Relaxed structures from a DFT study of gaseous SiH2(OEt); name: ethoxodihydridosilicon

They can include metastable forms and fragments. An ion may have rearranged or come apart. Learned potentials proposed many of the starting structures.

The neutral form of SiH2(OEt) (2 C, 7 H, 1 O and 1 Si atoms, doublet), relaxed in ωB97X-D3(BJ):
11
pbc="F F F"
Si -2.128 -0.393 0.781
H -2.416 -1.566 1.648
H -2.124 0.873 1.579
C 1.585 -0.035 -0.526
C 0.124 0.366 -0.512
O -0.633 -0.649 0.141
H 1.959 -0.146 0.494
H 1.711 -0.987 -1.046
H 2.181 0.725 -1.037
H -0.007 1.322 0.012
H -0.251 0.49 -1.534

The cation of SiH2(OEt) (2 C, 7 H, 1 O and 1 Si atoms, charge +1, singlet), relaxed in ωB97X-D3(BJ):
11
pbc="F F F"
Si 1.411 1.351 -0.354
H 1.945 2.711 -0.276
H 2.139 0.246 -0.986
C -0.468 -1.239 -0.077
C -0.963 0.068 0.485
O 0.007 1.157 0.283
H 0.453 -1.568 0.414
H -1.225 -2.005 0.103
H -0.311 -1.181 -1.157
H -1.116 0.038 1.563
H -1.873 0.422 0.003

The anion of SiH2(OEt) (2 C, 7 H, 1 O and 1 Si atoms, charge -1, singlet), relaxed in ωB97X-D3(BJ):
11
pbc="F F F"
Si 1.487 1.921 0.421
H 0.741 1.931 1.789
H 0.334 2.698 -0.281
C -0.42 -1.542 -0.493
C -0.278 -0.111 0.016
O 1.046 0.308 -0.089
H 0.217 -2.215 0.089
H -1.458 -1.887 -0.415
H -0.108 -1.604 -1.54
H -0.619 -0.054 1.064
H -0.942 0.556 -0.561
